Relaxed surfaces of Ni4B3 (C2/c)

Miller indices refer to the conventional cell with roughly a = 6.4 Å, b = 4.8 Å, c = 7.8 Å, beta = 103.3°. A slab's termination, or an adsorbate's site, needn't be the most stable one. Unless it was free, the lattice is the bulk crystal's, which may come from another functional.

A (11-1) slab with O added as an adsorbate (24 B, 32 Ni and 1 O atoms), relaxed in RPBE with the first 28 atoms held:
57
Lattice="8.0921 0 0 0.2672 8.2668 0 0 0 20.1763" pbc="T T F"
Ni 1.969 3.197 5.843
Ni 6.015 3.197 5.843
Ni 3.998 1.64 6.036
Ni 8.044 1.64 6.036
Ni 2.093 5.801 6.016
Ni 6.139 5.801 6.016
B 4.065 6.422 6.267
B 8.111 6.422 6.267
B 2.027 1.269 6.402
B 6.073 1.269 6.402
B 3.238 7.992 6.408
B 7.284 7.992 6.408
Ni 4.051 4.436 6.849
Ni 8.097 4.436 6.849
Ni 1.213 7.915 6.969
Ni 5.26 7.915 6.969
B 3.047 2.699 7.457
B 7.093 2.699 7.457
B 2.045 4.316 7.559
B 6.091 4.316 7.559
B 1.098 5.995 7.766
B 5.144 5.995 7.766
Ni 1.007 2.389 8.186
Ni 5.053 2.389 8.186
Ni 3.129 6.497 8.186
Ni 7.175 6.497 8.186
Ni 2.985 0.777 8.318
Ni 7.031 0.777 8.318
Ni 1.033 4.764 9.386
Ni 4.997 4.762 9.369
Ni 2.982 3.13 9.471
Ni 7.021 3.183 9.461
Ni 1.11 7.297 9.488
Ni 5.161 7.318 9.477
B 3.13 7.798 9.908
B 7.19 7.809 9.907
B 5.964 1.226 10.094
B 1.955 1.256 10.144
B 0.926 2.826 10.169
B 4.98 2.847 10.223
Ni 3.022 5.874 10.725
Ni 7.079 5.901 10.703
Ni 3.978 1.103 10.805
Ni 8.02 1.115 10.786
B 6.025 4.256 11.23
B 5.077 5.833 11.25
B 1.001 5.875 11.343
B 4.219 7.382 11.392
B 8.25 7.428 11.404
Ni 8.117 3.937 11.58
Ni 4.124 3.929 11.704
Ni 2.145 8.012 11.654
Ni 6.186 8.01 11.652
Ni 6.108 2.328 11.805
Ni 1.967 2.419 11.822
B 1.952 4.664 12.134
O 2.604 3.938 13.054

A (11-1) slab with O added as an adsorbate (24 B, 32 Ni and 1 O atoms), relaxed in RPBE with the first 28 atoms held:
57
Lattice="8.0921 0 0 0.2672 8.2668 0 0 0 20.1763" pbc="T T F"
Ni 1.969 3.197 5.843
Ni 6.015 3.197 5.843
Ni 3.998 1.64 6.036
Ni 8.044 1.64 6.036
Ni 2.093 5.801 6.016
Ni 6.139 5.801 6.016
B 4.065 6.422 6.267
B 8.111 6.422 6.267
B 2.027 1.269 6.402
B 6.073 1.269 6.402
B 3.238 7.992 6.408
B 7.284 7.992 6.408
Ni 4.051 4.436 6.849
Ni 8.097 4.436 6.849
Ni 1.213 7.915 6.969
Ni 5.26 7.915 6.969
B 3.047 2.699 7.457
B 7.093 2.699 7.457
B 2.045 4.316 7.559
B 6.091 4.316 7.559
B 1.098 5.995 7.766
B 5.144 5.995 7.766
Ni 1.007 2.389 8.186
Ni 5.053 2.389 8.186
Ni 3.129 6.497 8.186
Ni 7.175 6.497 8.186
Ni 2.985 0.777 8.318
Ni 7.031 0.777 8.318
Ni 5.053 4.699 9.312
Ni 0.992 4.763 9.364
Ni 7.031 3.12 9.486
Ni 2.966 3.158 9.462
Ni 1.111 7.291 9.526
Ni 5.124 7.203 9.641
B 3.12 7.795 9.881
B 7.155 7.796 9.968
B 5.963 1.133 10.135
B 1.912 1.221 10.054
B 0.965 2.846 10.22
B 4.993 2.786 10.202
Ni 3.108 5.948 10.713
Ni 7.077 5.863 10.714
Ni 3.951 1.087 10.756
Ni 8.039 1.114 10.793
B 5.079 5.67 11.116
B 6.064 4.181 11.238
B 2.008 4.31 11.261
B 1.051 5.837 11.289
B 8.27 7.373 11.438
Ni 4.064 3.911 11.599
Ni 8.114 3.879 11.635
Ni 2.166 8.067 11.676
Ni 2.067 2.332 11.821
Ni 6.051 2.292 11.831
Ni 6.308 8.026 11.815
B 3.648 0.138 12.616
O 4.913 8.141 13.359

A (11-1) slab with O added as an adsorbate (24 B, 32 Ni and 1 O atoms), relaxed in RPBE with the first 28 atoms held:
57
Lattice="8.0921 0 0 0.2672 8.2668 0 0 0 20.1763" pbc="T T F"
Ni 1.969 3.197 5.843
Ni 6.015 3.197 5.843
Ni 3.998 1.64 6.036
Ni 8.044 1.64 6.036
Ni 2.093 5.801 6.016
Ni 6.139 5.801 6.016
B 4.065 6.422 6.267
B 8.111 6.422 6.267
B 2.027 1.269 6.402
B 6.073 1.269 6.402
B 3.238 7.992 6.408
B 7.284 7.992 6.408
Ni 4.051 4.436 6.849
Ni 8.097 4.436 6.849
Ni 1.213 7.915 6.969
Ni 5.26 7.915 6.969
B 3.047 2.699 7.457
B 7.093 2.699 7.457
B 2.045 4.316 7.559
B 6.091 4.316 7.559
B 1.098 5.995 7.766
B 5.144 5.995 7.766
Ni 1.007 2.389 8.186
Ni 5.053 2.389 8.186
Ni 3.129 6.497 8.186
Ni 7.175 6.497 8.186
Ni 2.985 0.777 8.318
Ni 7.031 0.777 8.318
Ni 1.018 4.749 9.368
Ni 5.039 4.741 9.351
Ni 2.977 3.132 9.482
Ni 7.023 3.148 9.471
Ni 5.158 7.284 9.481
Ni 1.09 7.293 9.569
B 3.141 7.768 9.904
B 7.199 7.785 9.922
B 1.926 1.177 10.1
B 5.988 1.206 10.103
B 0.96 2.82 10.212
B 4.994 2.83 10.212
Ni 3.02 5.838 10.674
Ni 7.125 5.866 10.658
Ni 3.999 1.091 10.788
Ni 8.022 1.094 10.83
B 1.981 4.179 11.261
B 6.028 4.262 11.262
B 5.075 5.796 11.26
B 4.226 7.335 11.406
Ni 8.062 3.813 11.642
Ni 4.05 3.878 11.634
B 0.998 5.616 11.558
B 8.182 7.442 11.607
Ni 6.18 7.991 11.649
Ni 2.289 8.065 11.694
Ni 2.037 2.281 11.827
Ni 6.049 2.314 11.828
O 0.898 6.697 12.555

A (11-1) slab (24 B and 32 Ni atoms), relaxed in RPBE with the first 28 atoms held:
56
Lattice="8.0921 0 0 0.2672 8.2668 0 0 0 20.1763" pbc="T T F"
Ni 1.969 3.197 5.843
Ni 6.015 3.197 5.843
Ni 3.998 1.64 6.036
Ni 8.044 1.64 6.036
Ni 2.093 5.801 6.016
Ni 6.139 5.801 6.016
B 4.065 6.422 6.267
B 8.111 6.422 6.267
B 2.027 1.269 6.402
B 6.073 1.269 6.402
B 3.238 7.992 6.408
B 7.284 7.992 6.408
Ni 4.051 4.436 6.849
Ni 8.097 4.436 6.849
Ni 1.213 7.915 6.969
Ni 5.26 7.915 6.969
B 3.047 2.699 7.457
B 7.093 2.699 7.457
B 2.045 4.316 7.559
B 6.091 4.316 7.559
B 1.098 5.995 7.766
B 5.144 5.995 7.766
Ni 1.007 2.389 8.186
Ni 5.053 2.389 8.186
Ni 3.129 6.497 8.186
Ni 7.175 6.497 8.186
Ni 2.985 0.777 8.318
Ni 7.031 0.777 8.318
Ni 0.988 4.744 9.362
Ni 5.033 4.743 9.359
Ni 2.968 3.132 9.486
Ni 7.014 3.134 9.487
Ni 1.112 7.292 9.488
Ni 5.158 7.293 9.488
B 3.143 7.791 9.912
B 7.189 7.791 9.911
B 1.925 1.203 10.114
B 5.972 1.201 10.114
B 0.929 2.822 10.22
B 4.976 2.822 10.219
Ni 3.028 5.871 10.708
Ni 7.071 5.872 10.706
Ni 3.968 1.086 10.826
Ni 8.013 1.084 10.826
B 1.945 4.252 11.281
B 5.991 4.25 11.273
B 1.001 5.795 11.273
B 5.049 5.793 11.272
B 4.222 7.364 11.408
B 8.267 7.365 11.408
Ni 4.021 3.879 11.642
Ni 8.066 3.88 11.644
Ni 2.147 7.987 11.659
Ni 6.193 7.986 11.661
Ni 2.004 2.322 11.833
Ni 6.051 2.322 11.832
